Relaxed structures from a DFT study of one N2 molecule in organosilicate glass (SiCOH) with CH2 as a quarter of its bridges (modelled as Si32C16O48H32)

They can include metastable forms, forms that only their symmetry keeps from distorting, and reference structures, such as a clean host or a free molecule. Many lattices were held, and may come from another functional. Learned potentials proposed many of the starting structures, and made any amorphous part.

A cell of the film with one added N2 (16 C, 32 H, 2 N, 48 O and 32 Si atoms), relaxed in r2SCAN+rVV10:
130
Lattice="11.7516 0.0653 0.281 0.067 12.158 -0.0849 0.2799 -0.0834 11.991" pbc="T T T"
H 5.126 3.32 0.148
O 7.232 6.008 0.169
H 4.806 8.01 0.168
C 4.551 11.658 0.166
H 5.152 0.368 0.328
Si 2.797 6.61 0.544
O 1.987 0.654 0.628
C 4.57 7.092 0.721
Si 8.136 7.225 0.758
C 5.232 4.083 0.932
O 7.255 10.43 0.903
Si 1.691 2.186 1.056
O 0.156 10.884 1.133
O 1.717 7.683 1.151
O 2.668 5.248 1.453
O 9.432 6.654 1.546
H 6.085 3.778 1.553
Si 10.3 11.139 1.565
H 9.368 1.286 1.812
O 0.27 2.224 1.794
H 4.749 7.29 1.783
O 7.17 7.99 1.841
Si 4.224 11.024 1.878
O 2.886 2.714 2.016
Si 3.709 4.121 1.993
O 2.693 10.531 1.998
Si 6.741 9.521 2.148
O 5.153 9.729 2.264
O 9.774 9.851 2.443
Si 1.147 10.737 2.439
C 9.819 0.575 2.517
Si 1.145 7.795 2.673
O 4.496 0.006 3.07
Si 10.036 6.517 3.059
O 11.615 6.885 3.092
O 0.712 9.299 3.086
H 9.061 0.366 3.284
Si 11.32 1.401 3.283
O 4.153 4.437 3.531
O 9.851 4.96 3.512
C 0.761 0.019 3.629
O 7.453 9.9 3.56
O 2.366 7.39 3.656
Si 9.015 9.442 3.823
H 1.705 0.515 3.892
C 9.121 7.639 4.214
H 8.092 7.261 4.292
H 0.43 11.81 4.501
Si 4.619 0.486 4.606
H 0.414 2.797 4.587
O 4.19 2.054 4.651
C 11.109 2.582 4.706
H 4.972 6.73 4.686
Si 4.706 3.566 4.779
O 6.335 3.584 4.807
H 7.066 0.74 4.883
Si 10.144 4.141 4.892
O 9.571 10.334 5.062
Si 2.628 7.08 5.221
H 9.594 7.504 5.196
H 6.549 11.319 5.315
C 6.258 0.235 5.427
O 3.569 11.872 5.445
O 1.804 5.709 5.53
H 10.845 1.983 5.59
C 4.419 6.965 5.607
O 8.764 3.781 5.66
O 10.943 5.208 5.851
H 4.761 7.95 5.947
Si 7.232 3.816 6.18
O 4.249 4.226 6.188
O 2.002 8.24 6.192
H 7.19 6.285 6.415
Si 0.543 5.279 6.451
O 11.199 8.899 6.602
Si 10.146 10.131 6.563
Si 4.858 5.629 6.813
O 2.058 1.428 6.943
C 6.716 5.443 6.938
O 10.942 11.506 6.928
Si 3.186 0.267 7.029
O 0.911 3.813 7.014
Si 6.173 0.841 7.198
Si 0.715 8.273 7.182
H 7.93 9.376 7.307
C 6.959 2.499 7.476
O 4.58 0.865 7.614
Si 1.002 2.385 7.701
C 0.333 6.56 7.77
C 8.804 9.817 7.803
O 2.697 11.213 7.849
H 7.953 2.296 7.905
O 11.277 1.763 7.974
H 7.051 5.478 7.983
O 6.958 11.946 8.152
H 6.382 2.96 8.293
O 4.13 5.846 8.26
N 5.338 9.104 8.313
Si 10.897 0.246 8.37
O 1.027 9.266 8.434
H 11.085 6.574 8.5
H 9.19 9.047 8.486
H 1.056 6.324 8.563
Si 8.257 11.269 8.823
Si 1.604 10.707 8.943
O 9.417 0.194 9.018
O 0.344 11.75 9.004
O 1.427 2.578 9.235
N 5.266 8.885 9.401
O 3.742 3.704 9.8
Si 4.035 5.309 9.792
O 3.366 1.142 10.35
Si 2.659 2.601 10.258
H 2.575 7.209 10.271
O 7.904 10.801 10.34
O 5.505 5.504 10.477
H 8.315 7.991 10.497
H 3.123 9.769 10.55
H 1.753 5.693 10.644
C 2.386 10.584 10.594
C 2.714 6.218 10.733
H 9.951 8.168 11.133
H 1.625 10.268 11.32
Si 3.244 12.06 11.341
C 8.889 8.308 11.38
H 5.372 10.829 11.565
O 2.009 2.998 11.692
Si 8.575 10.123 11.655
Si 5.906 5.617 12.073
O 9.941 10.911 12.061

A cell of the film with one added N2 (16 C, 32 H, 2 N, 48 O and 32 Si atoms), relaxed in r2SCAN+rVV10:
130
Lattice="11.7516 0.0653 0.281 0.067 12.158 -0.0849 0.2799 -0.0834 11.991" pbc="T T T"
H 5.155 3.324 0.142
O 7.244 6.02 0.149
H 4.811 8.015 0.148
C 4.561 11.669 0.171
H 5.154 0.384 0.343
Si 2.805 6.612 0.536
O 1.988 0.654 0.617
C 4.579 7.097 0.705
Si 8.148 7.232 0.75
C 5.255 4.09 0.924
O 7.262 10.433 0.904
Si 1.705 2.187 1.05
O 0.163 10.891 1.125
O 1.73 7.685 1.151
O 2.683 5.246 1.441
H 6.108 3.793 1.548
O 9.438 6.653 1.543
Si 10.309 11.158 1.558
H 9.396 1.31 1.79
O 0.293 2.238 1.802
H 4.761 7.304 1.765
O 7.178 7.991 1.835
Si 4.232 11.027 1.88
O 2.915 2.711 1.995
Si 3.728 4.123 1.98
O 2.699 10.539 1.999
Si 6.746 9.522 2.145
O 5.157 9.727 2.26
O 9.778 9.874 2.442
Si 1.15 10.742 2.433
C 9.832 0.598 2.503
Si 1.152 7.796 2.67
O 4.509 0.006 3.072
Si 10.042 6.524 3.057
O 11.623 6.885 3.083
O 0.716 9.302 3.077
H 9.063 0.396 3.262
Si 11.331 1.414 3.282
O 4.166 4.445 3.518
O 9.852 4.969 3.515
C 0.762 0.022 3.628
O 7.455 9.902 3.558
O 2.365 7.389 3.661
Si 9.021 9.458 3.819
H 1.706 0.511 3.901
C 9.134 7.654 4.209
H 8.106 7.277 4.295
H 0.422 11.809 4.495
Si 4.624 0.497 4.605
O 4.197 2.066 4.64
H 0.421 2.808 4.593
C 11.117 2.592 4.708
H 4.974 6.804 4.704
Si 4.715 3.577 4.769
O 6.344 3.591 4.804
H 7.068 0.752 4.899
Si 10.148 4.15 4.896
O 9.565 10.354 5.06
Si 2.617 7.095 5.232
H 9.613 7.521 5.189
H 6.55 11.332 5.33
C 6.256 0.248 5.439
O 3.564 11.889 5.437
H 10.85 1.99 5.589
O 1.802 5.722 5.551
C 4.409 6.998 5.628
O 8.77 3.784 5.665
O 10.943 5.222 5.851
H 4.731 7.978 6.004
Si 7.235 3.826 6.179
O 4.253 4.243 6.173
O 1.975 8.26 6.186
H 7.191 6.295 6.396
Si 0.534 5.297 6.465
O 11.173 8.913 6.61
Si 10.126 10.149 6.567
Si 4.859 5.643 6.807
O 2.041 1.455 6.914
C 6.718 5.457 6.926
O 10.928 11.519 6.94
Si 3.168 0.293 7.015
O 0.892 3.835 7.042
Si 6.157 0.861 7.207
Si 0.694 8.291 7.184
H 7.896 9.405 7.302
C 6.95 2.517 7.481
O 4.559 0.895 7.606
Si 0.991 2.396 7.702
C 0.315 6.581 7.778
C 8.774 9.84 7.798
O 2.667 11.247 7.834
H 7.94 2.312 7.918
O 11.265 1.775 7.987
H 7.055 5.502 7.97
O 6.931 11.968 8.172
H 6.37 2.986 8.292
O 4.131 5.85 8.255
Si 10.881 0.258 8.383
O 1.012 9.288 8.432
H 11.065 6.593 8.502
H 9.155 9.065 8.478
H 1.03 6.346 8.577
Si 8.235 11.286 8.828
Si 1.592 10.727 8.939
O 9.397 0.211 9.023
O 0.325 11.761 9.021
O 1.435 2.558 9.234
O 3.743 3.709 9.791
Si 4.037 5.313 9.785
Si 2.668 2.602 10.254
H 2.571 7.209 10.265
O 7.898 10.807 10.345
O 3.389 1.15 10.352
H 3.2 9.813 10.444
O 5.509 5.504 10.468
H 8.358 7.998 10.489
H 1.757 5.691 10.642
C 2.426 10.586 10.566
C 2.716 6.22 10.727
N 10.636 4.231 10.905
H 9.979 8.188 11.154
H 1.715 10.199 11.309
Si 3.259 12.065 11.336
C 8.912 8.32 11.381
N 10.361 3.306 11.457
H 5.394 10.85 11.568
O 2.01 3.001 11.684
Si 8.582 10.133 11.655
Si 5.919 5.623 12.06
O 9.944 10.929 12.056

A cell of the film with one added N2 (16 C, 32 H, 2 N, 48 O and 32 Si atoms), relaxed in r2SCAN+rVV10:
130
Lattice="11.7516 0.0653 0.281 0.067 12.158 -0.0849 0.2799 -0.0834 11.991" pbc="T T T"
H 5.124 3.319 0.159
O 7.232 6.006 0.174
H 4.8 8.006 0.163
C 4.557 11.671 0.171
H 5.142 0.392 0.342
Si 2.793 6.605 0.547
O 1.984 0.647 0.62
C 4.567 7.09 0.722
Si 8.137 7.225 0.761
C 5.231 4.082 0.943
O 7.259 10.433 0.905
Si 1.69 2.178 1.054
O 0.159 10.88 1.134
O 1.717 7.68 1.157
O 2.665 5.243 1.457
H 6.082 3.775 1.566
O 9.434 6.657 1.55
Si 10.304 11.139 1.568
H 9.367 1.283 1.835
O 0.272 2.215 1.795
H 4.747 7.299 1.781
O 7.168 7.991 1.841
Si 4.227 11.029 1.879
O 2.887 2.707 2.014
Si 3.704 4.117 1.999
O 2.696 10.532 1.997
Si 6.743 9.524 2.149
O 5.155 9.732 2.263
O 9.775 9.847 2.442
Si 1.15 10.735 2.439
C 9.823 0.568 2.532
Si 1.147 7.792 2.679
O 4.497 0.009 3.072
Si 10.036 6.517 3.063
O 11.616 6.884 3.099
O 0.717 9.298 3.089
H 9.072 0.353 3.304
Si 11.325 1.398 3.288
O 4.144 4.438 3.537
O 9.848 4.96 3.514
C 0.766 0.016 3.633
O 7.455 9.902 3.561
O 2.367 7.383 3.662
Si 9.016 9.442 3.823
H 1.71 0.51 3.898
C 9.12 7.639 4.216
H 8.091 7.261 4.295
H 0.433 11.804 4.503
Si 4.618 0.49 4.608
H 0.417 2.803 4.587
O 4.186 2.057 4.654
C 11.113 2.584 4.709
H 4.98 6.778 4.713
Si 4.702 3.568 4.784
O 6.331 3.585 4.81
H 7.063 0.751 4.89
Si 10.142 4.14 4.894
O 9.57 10.335 5.062
Si 2.621 7.08 5.231
H 9.592 7.505 5.199
H 6.552 11.326 5.316
C 6.255 0.241 5.431
O 3.566 11.874 5.443
O 1.801 5.707 5.54
H 10.852 1.985 5.594
C 4.412 6.98 5.632
O 8.762 3.777 5.66
O 10.938 5.211 5.851
H 4.734 7.962 6.003
Si 7.23 3.814 6.182
O 4.246 4.23 6.192
O 1.984 8.242 6.191
H 7.189 6.282 6.412
Si 0.536 5.279 6.456
O 11.181 8.888 6.608
Si 10.135 10.126 6.566
Si 4.857 5.631 6.821
O 2.051 1.435 6.934
C 6.716 5.442 6.938
O 10.94 11.494 6.937
Si 3.177 0.272 7.026
O 0.894 3.812 7.02
Si 6.164 0.843 7.204
Si 0.702 8.271 7.186
H 7.913 9.368 7.31
C 6.958 2.499 7.479
O 4.57 0.872 7.612
Si 0.994 2.383 7.703
C 0.326 6.558 7.777
C 8.788 9.813 7.802
O 2.679 11.22 7.839
H 7.954 2.288 7.9
O 11.272 1.754 7.98
H 7.053 5.481 7.982
O 6.944 11.943 8.155
H 6.391 2.96 8.303
O 4.131 5.844 8.269
Si 10.892 0.237 8.378
O 1.014 9.267 8.435
H 11.08 6.571 8.509
H 9.178 9.045 8.486
H 1.051 6.322 8.567
Si 8.243 11.263 8.822
Si 1.599 10.706 8.942
O 9.407 0.186 9.016
O 0.335 11.745 9.019
O 1.425 2.573 9.235
O 3.742 3.699 9.8
Si 4.035 5.303 9.798
O 3.366 1.138 10.344
Si 2.659 2.596 10.257
H 2.565 7.197 10.273
O 7.903 10.795 10.343
O 5.504 5.496 10.486
H 8.329 7.992 10.498
H 3.201 9.798 10.461
C 2.425 10.57 10.574
H 1.753 5.677 10.652
C 2.71 6.21 10.738
N 7.637 1.922 11.053
H 9.959 8.169 11.146
H 1.71 10.188 11.315
Si 3.251 12.057 11.336
C 8.896 8.308 11.385
N 8.605 2.188 11.533
H 5.396 10.857 11.569
O 2.009 2.993 11.691
Si 8.579 10.123 11.658
Si 5.906 5.614 12.081
O 9.942 10.918 12.064

A cell of the film with one added N2 (16 C, 32 H, 2 N, 48 O and 32 Si atoms), relaxed in r2SCAN+rVV10:
130
Lattice="11.7516 0.0653 0.281 0.067 12.158 -0.0849 0.2799 -0.0834 11.991" pbc="T T T"
H 5.156 3.322 0.148
O 7.24 6.02 0.148
H 4.808 8.012 0.147
C 4.552 11.68 0.169
H 5.137 0.4 0.344
Si 2.802 6.61 0.537
O 1.979 0.656 0.617
C 4.575 7.095 0.705
Si 8.142 7.234 0.748
C 5.253 4.089 0.929
O 7.257 10.436 0.902
Si 1.699 2.189 1.053
O 0.157 10.888 1.125
O 1.726 7.682 1.151
O 2.681 5.245 1.443
O 9.434 6.658 1.539
H 6.106 3.794 1.555
Si 10.302 11.156 1.558
H 9.388 1.308 1.793
O 0.287 2.237 1.804
H 4.759 7.303 1.764
O 7.171 7.994 1.831
Si 4.224 11.032 1.876
O 2.91 2.71 1.998
Si 3.725 4.121 1.983
O 2.692 10.539 1.994
Si 6.74 9.525 2.142
O 5.151 9.731 2.253
O 9.771 9.872 2.441
Si 1.145 10.741 2.432
C 9.826 0.596 2.505
Si 1.149 7.795 2.671
O 4.497 0.007 3.073
Si 10.037 6.523 3.053
O 11.618 6.885 3.083
O 0.713 9.3 3.077
H 9.057 0.394 3.263
Si 11.326 1.412 3.284
O 4.162 4.445 3.521
O 9.846 4.967 3.508
C 0.755 0.019 3.628
O 7.448 9.902 3.556
O 2.364 7.388 3.66
Si 9.013 9.455 3.818
H 1.699 0.507 3.905
C 9.127 7.651 4.206
H 8.099 7.272 4.29
H 0.413 11.804 4.494
Si 4.615 0.497 4.606
O 4.19 2.066 4.642
H 0.414 2.805 4.595
C 11.11 2.591 4.708
H 4.975 6.797 4.706
Si 4.71 3.577 4.772
O 6.339 3.589 4.806
H 7.06 0.75 4.891
Si 10.144 4.152 4.89
O 9.557 10.35 5.061
Si 2.617 7.092 5.23
H 9.603 7.518 5.187
H 6.543 11.33 5.322
C 6.25 0.245 5.433
O 3.557 11.892 5.442
O 1.802 5.719 5.547
H 10.839 1.992 5.59
C 4.409 6.994 5.628
O 8.766 3.788 5.661
O 10.941 5.226 5.84
H 4.731 7.975 6.002
Si 7.233 3.824 6.18
O 4.249 4.241 6.177
O 1.977 8.257 6.185
H 7.189 6.291 6.403
Si 0.53 5.295 6.458
O 11.176 8.911 6.602
Si 10.126 10.145 6.564
Si 4.857 5.64 6.811
O 2.044 1.454 6.936
C 6.715 5.453 6.931
O 10.926 11.516 6.936
Si 3.17 0.291 7.024
O 0.885 3.83 7.027
Si 6.159 0.856 7.203
Si 0.695 8.288 7.18
H 7.905 9.387 7.313
C 6.961 2.507 7.476
O 4.563 0.891 7.609
Si 0.984 2.4 7.705
C 0.311 6.579 7.771
C 8.781 9.832 7.802
O 2.673 11.239 7.838
H 7.96 2.287 7.887
O 11.262 1.772 7.982
H 7.052 5.494 7.975
O 6.934 11.96 8.162
H 6.405 2.971 8.306
O 4.128 5.848 8.258
Si 10.881 0.254 8.379
O 1.009 9.284 8.429
H 11.059 6.59 8.491
H 9.172 9.064 8.485
H 1.026 6.342 8.572
Si 8.236 11.282 8.826
Si 1.592 10.722 8.938
O 9.398 0.207 9.02
O 0.327 11.76 9.016
O 1.413 2.585 9.239
N 9.668 4.188 9.748
O 3.737 3.705 9.792
Si 4.034 5.309 9.787
O 3.36 1.147 10.341
Si 2.653 2.606 10.255
H 2.57 7.206 10.265
O 7.894 10.809 10.343
N 9.375 3.457 10.533
O 5.507 5.498 10.47
H 8.349 8.001 10.486
H 3.193 9.809 10.453
H 1.754 5.688 10.643
C 2.418 10.581 10.569
C 2.713 6.218 10.729
H 9.971 8.19 11.149
H 1.704 10.197 11.31
Si 3.245 12.066 11.334
C 8.905 8.321 11.378
H 5.392 10.868 11.565
O 2.008 3.004 11.69
Si 8.577 10.134 11.653
Si 5.915 5.62 12.062
O 9.94 10.929 12.056

A cell of the film with one added N2 (16 C, 32 H, 2 N, 48 O and 32 Si atoms), relaxed in r2SCAN+rVV10:
130
Lattice="11.7516 0.0653 0.281 0.067 12.158 -0.0849 0.2799 -0.0834 11.991" pbc="T T T"
H 5.146 3.319 0.22
Si 5.639 5.699 0.161
H 4.811 8.008 0.221
C 4.601 11.716 0.216
O 7.24 6.002 0.289
H 5.171 0.445 0.414
O 2.011 0.66 0.585
Si 2.808 6.602 0.588
C 4.577 7.093 0.782
Si 8.114 7.265 0.813
Si 1.749 2.195 1.022
C 5.242 4.084 1.004
O 7.275 10.478 0.98
O 0.175 10.882 1.094
O 1.735 7.685 1.19
H 9.644 1.375 1.438
O 2.667 5.242 1.498
Si 10.323 11.182 1.523
H 6.09 3.785 1.634
O 9.456 6.751 1.56
O 0.309 2.269 1.703
H 4.749 7.308 1.842
O 7.168 8.041 1.91
Si 4.229 11.076 1.917
O 2.912 2.695 2.037
Si 3.707 4.117 2.042
O 2.697 10.575 2.015
Si 6.756 9.577 2.227
C 9.858 0.708 2.284
O 5.167 9.796 2.341
Si 1.138 10.765 2.422
O 9.8 9.999 2.538
Si 1.152 7.817 2.705
H 8.941 0.638 2.875
O 4.451 0.078 3.1
Si 10.034 6.583 3.079
O 11.62 6.909 3.123
O 0.723 9.329 3.088
Si 11.314 1.48 3.189
O 9.798 5.035 3.532
C 0.688 0.057 3.592
O 4.112 4.445 3.586
O 7.481 9.96 3.634
O 2.345 7.405 3.717
H 1.612 0.532 3.95
Si 9.049 9.51 3.892
H 0.461 3.139 4.159
C 9.13 7.699 4.231
H 8.097 7.332 4.289
H 0.272 11.833 4.421
Si 4.548 0.512 4.65
C 11.213 2.747 4.572
O 4.124 2.082 4.745
H 4.944 6.819 4.737
Si 4.674 3.585 4.836
O 6.306 3.589 4.822
H 6.934 0.813 4.862
Si 10.125 4.2 4.893
H 9.59 7.538 5.215
O 9.622 10.295 5.193
N 9.214 0.836 5.319
Si 2.59 7.073 5.28
H 6.523 11.368 5.309
C 6.187 0.273 5.448
H 11.289 2.208 5.523
O 3.509 11.851 5.456
O 1.787 5.683 5.571
O 8.756 3.779 5.66
C 4.386 7.012 5.665
O 10.908 5.248 5.889
H 4.688 8.004 6.024
Si 7.217 3.844 6.182
O 4.256 4.273 6.243
O 1.939 8.208 6.263
N 9.076 1.04 6.402
H 7.206 6.325 6.357
Si 0.522 5.235 6.484
Si 10.142 10.038 6.708
Si 4.881 5.679 6.847
O 11.117 8.746 6.771
C 6.744 5.496 6.909
O 2.053 1.383 6.989
O 0.83 3.727 6.972
Si 3.156 0.203 7.062
O 11.031 11.337 7.134
Si 6.14 0.866 7.227
Si 0.693 8.187 7.304
H 7.854 9.412 7.361
C 6.81 2.584 7.506
O 4.553 0.78 7.659
Si 0.999 2.344 7.736
O 2.66 11.134 7.85
H 7.11 5.548 7.943
C 0.379 6.454 7.87
C 8.735 9.801 7.888
O 11.308 1.661 8.084
H 7.701 2.475 8.142
H 6.057 3.073 8.145
O 7.008 12.023 8.172
O 4.203 5.895 8.318
Si 10.949 0.149 8.528
O 1.018 9.195 8.544
H 1.153 6.191 8.602
H 9.051 9.009 8.582
H 11.162 6.44 8.659
Si 8.24 11.28 8.895
Si 1.641 10.633 9.016
O 9.469 0.106 9.174
O 1.485 2.632 9.237
O 0.409 11.7 9.175
O 3.834 3.701 9.769
Si 4.094 5.314 9.832
Si 2.741 2.608 10.233
O 3.412 1.13 10.317
H 2.581 7.17 10.303
H 3.381 9.812 10.445
O 7.815 10.835 10.405
O 5.547 5.51 10.55
H 8.112 8.005 10.566
C 2.557 10.525 10.599
H 1.8 5.638 10.691
C 2.746 6.189 10.776
H 9.802 8.151 11.05
Si 3.312 12.064 11.333
C 8.771 8.316 11.388
H 1.906 10.095 11.372
H 5.469 10.913 11.63
O 2.136 3.026 11.677
Si 8.528 10.133 11.687
O 9.947 10.84 12.043

A cell of the film with one added N2 (16 C, 32 H, 2 N, 48 O and 32 Si atoms), relaxed in r2SCAN+rVV10:
130
Lattice="11.7516 0.0653 0.281 0.067 12.158 -0.0849 0.2799 -0.0834 11.991" pbc="T T T"
H 5.131 3.274 0.107
H 4.796 7.963 0.102
C 4.546 11.631 0.127
H 5.132 0.352 0.302
Si 2.791 6.563 0.499
O 1.976 0.611 0.579
C 4.565 7.047 0.664
Si 8.132 7.182 0.707
C 5.235 4.04 0.888
O 7.251 10.384 0.858
Si 1.691 2.144 1.015
O 1.721 7.64 1.114
O 0.151 10.839 1.084
O 2.669 5.203 1.413
H 6.088 3.739 1.512
O 9.425 6.611 1.5
Si 10.296 11.102 1.516
H 4.748 7.259 1.722
H 9.373 1.253 1.756
O 0.273 2.187 1.757
O 7.161 7.943 1.789
Si 4.218 10.985 1.834
O 2.892 2.668 1.97
Si 3.712 4.077 1.95
O 2.686 10.492 1.953
Si 6.733 9.475 2.099
O 5.144 9.684 2.211
O 9.765 9.818 2.398
Si 1.139 10.693 2.392
C 9.818 0.541 2.464
Si 1.142 7.75 2.633
O 4.558 12.117 2.948
Si 10.03 6.476 3.012
O 11.611 6.84 3.043
O 0.708 9.255 3.041
H 9.053 0.335 3.226
Si 11.316 1.363 3.24
O 4.158 4.401 3.485
O 9.839 4.919 3.464
O 7.441 9.852 3.512
C 0.818 12.132 3.5
O 2.357 7.341 3.623
Si 9.006 9.406 3.776
H 1.695 0.466 3.854
C 9.121 7.603 4.168
H 8.094 7.223 4.256
H 0.415 11.763 4.454
Si 4.61 0.451 4.565
O 4.192 2.022 4.601
H 0.405 2.753 4.554
C 11.1 2.542 4.666
Si 4.71 3.533 4.735
H 4.977 6.743 4.667
O 6.338 3.55 4.771
Si 10.138 4.105 4.847
H 7.054 0.702 4.851
O 9.549 10.307 5.014
H 9.601 7.472 5.147
Si 2.619 7.046 5.191
H 6.538 11.281 5.282
C 6.245 0.197 5.393
O 3.548 11.852 5.401
H 10.827 1.941 5.546
O 1.806 5.672 5.512
O 8.764 3.751 5.627
C 4.411 6.946 5.587
O 10.945 5.182 5.787
H 4.736 7.926 5.959
Si 7.231 3.778 6.148
O 4.246 4.194 6.141
O 1.982 8.212 6.146
Si 0.526 5.255 6.414
H 7.189 6.245 6.391
O 11.181 8.88 6.547
Si 10.122 10.106 6.516
Si 4.852 5.593 6.776
O 2.039 1.42 6.894
C 6.71 5.403 6.908
O 10.916 11.481 6.888
Si 3.163 0.254 6.983
O 0.873 3.795 7
Si 0.693 8.252 7.132
Si 6.154 0.808 7.162
H 7.908 9.334 7.27
C 6.961 2.456 7.437
O 4.558 0.85 7.567
Si 0.976 2.359 7.668
C 0.288 6.545 7.719
H 7.959 2.241 7.85
C 8.782 9.786 7.757
O 2.663 11.203 7.797
O 11.254 1.732 7.941
H 7.039 5.433 7.955
O 6.924 11.907 8.122
O 4.115 5.806 8.219
Si 10.871 0.215 8.335
H 6.406 2.919 8.268
H 11.021 6.575 8.405
H 9.178 9.022 8.442
O 1.004 9.244 8.384
H 0.971 6.305 8.544
Si 8.23 11.233 8.782
Si 1.583 10.683 8.896
O 9.388 0.161 8.978
O 0.316 11.717 8.971
O 1.403 2.535 9.204
O 3.728 3.659 9.746
Si 4.02 5.263 9.747
N 9.503 4 9.957
Si 2.646 2.56 10.215
H 2.545 7.151 10.228
O 3.355 1.102 10.302
O 7.889 10.756 10.299
O 5.493 5.452 10.43
H 8.327 7.948 10.445
H 3.182 9.765 10.41
N 10.272 4.621 10.468
C 2.408 10.539 10.528
H 1.74 5.629 10.611
C 2.696 6.164 10.692
H 9.955 8.128 11.095
C 8.892 8.266 11.332
H 1.693 10.153 11.268
Si 3.239 12.02 11.293
H 5.385 10.819 11.523
Si 8.571 10.08 11.609
O 2.007 2.96 11.652
Si 5.903 5.571 12.022
O 9.935 10.873 12.013
O 7.51 5.882 12.102

A cell of the film with one added N2 (16 C, 32 H, 2 N, 48 O and 32 Si atoms), relaxed in r2SCAN+rVV10:
130
Lattice="12.08 0.0068 0.0927 0.0092 11.5785 -0.2185 0.0942 -0.2168 11.8765" pbc="T T T"
O 8.779 7.132 0.036
O 8.532 0.62 0.197
H 10.314 3.973 0.35
N 5.599 9.098 0.3
O 2.383 2.039 0.384
H 1.251 9.54 0.388
C 6.641 5.364 0.467
Si 8.492 5.622 0.66
H 3.857 6.649 0.74
O 11.182 7.979 0.727
Si 3.252 0.822 1.021
Si 1.513 3.272 0.988
O 4.721 1.339 1.401
C 1.44 9.311 1.435
H 2.471 8.948 1.514
Si 11.396 1.457 1.677
O 7.139 2.213 1.732
Si 8.267 1.022 1.759
C 4.011 6.443 1.81
O 1.078 6.528 1.832
Si 0.253 7.95 1.81
O 0.318 2.695 1.911
O 2.419 4.209 1.902
H 6.877 10.655 1.915
Si 5.544 5.372 1.983
O 11.975 0.056 2.258
O 5.168 3.817 2.337
H 4.239 7.408 2.281
O 2.534 0.269 2.366
Si 5.648 2.273 2.386
Si 2.407 5.743 2.398
C 9.106 5.783 2.429
H 9.668 6.725 2.42
Si 1.264 10.864 2.392
C 9.789 1.785 2.474
H 9.616 2.868 2.478
C 7.617 11.177 2.54
H 9.844 5.01 2.678
H 8.421 10.452 2.735
O 6.367 6.001 3.26
H 9.89 1.488 3.528
H 10.679 8.892 3.476
C 11.572 8.258 3.579
Si 7.891 5.853 3.826
O 2.277 5.612 4.015
H 11.255 7.315 4.043
O 1.153 10.548 3.985
C 5.669 1.576 4.098
H 4.821 10.181 4.144
Si 6.755 0.062 4.359
H 4.646 1.352 4.428
O 8.044 4.411 4.612
O 2.1 8.173 4.576
Si 0.729 9.096 4.604
H 6.238 9.261 4.597
H 7.933 8.185 4.676
H 6.032 2.374 4.76
C 5.724 10.214 4.777
C 8.178 7.2 5.089
Si 2.206 6.672 5.208
H 9.265 7.226 5.279
O 7.968 0.364 5.457
O 0.879 6.464 6.126
O 3.51 6.501 6.128
H 0.556 1.853 6.242
Si 8.344 4.128 6.176
O 9.955 4.015 6.426
C 0.16 9.233 6.355
H 0.805 3.59 6.454
H 11.226 9.657 6.488
Si 5.081 10.223 6.502
O 7.672 2.717 6.606
Si 8.353 1.247 6.749
Si 7.47 6.9 6.794
O 4.06 8.983 6.779
O 9.96 1.458 6.922
C 0.423 2.686 6.946
O 5.876 7.124 6.944
H 0.828 9.925 6.886
O 4.259 0.035 6.975
O 7.697 5.303 7.058
Si 4.33 7.43 7.159
Si 0.25 7.566 7.163
Si 10.695 2.873 7.342
O 10.88 6.993 7.635
H 8.551 8.901 7.681
O 6.221 10.136 7.687
O 7.852 0.573 8.11
C 8.29 7.922 8.1
O 2.889 1.817 8.257
O 1.227 7.68 8.449
Si 3.857 0.549 8.472
Si 1.402 2.419 8.489
O 3.81 7.13 8.671
Si 6.792 11.265 8.727
Si 9.754 7.1 8.8
O 10.353 3.214 8.916
H 7.551 8.103 8.89
H 10.604 10.373 9.03
O 3.02 10.919 8.955
O 1.675 3.884 9.138
H 9.952 0.426 9.201
H 5.774 1.849 9.314
O 9.286 5.619 9.27
C 5.402 0.826 9.465
O 0.581 1.433 9.49
Si 2.432 7.421 9.484
C 10.379 11.246 9.656
O 7.63 10.542 9.925
Si 10.208 4.475 9.954
O 11.659 5.222 10.094
O 10.46 7.883 10.05
Si 1.109 4.824 10.315
O 2.042 6.154 10.429
O 2.641 8.749 10.395
Si 2.5 10.365 10.372
H 5.181 0.724 10.534
Si 11.921 0.379 10.567
O 0.944 10.775 10.589
Si 8.997 10.796 10.813
N 5.819 8.465 11.154
H 8.894 3.164 11.557
C 9.541 4.05 11.617
H 6.407 5.924 11.642
Si 10.02 8.009 11.609
O 3.414 11.001 11.564
O 1.057 3.961 11.665
O 9.374 9.497 11.741
H 6.566 4.19 11.832
O 11.499 1.15 11.93
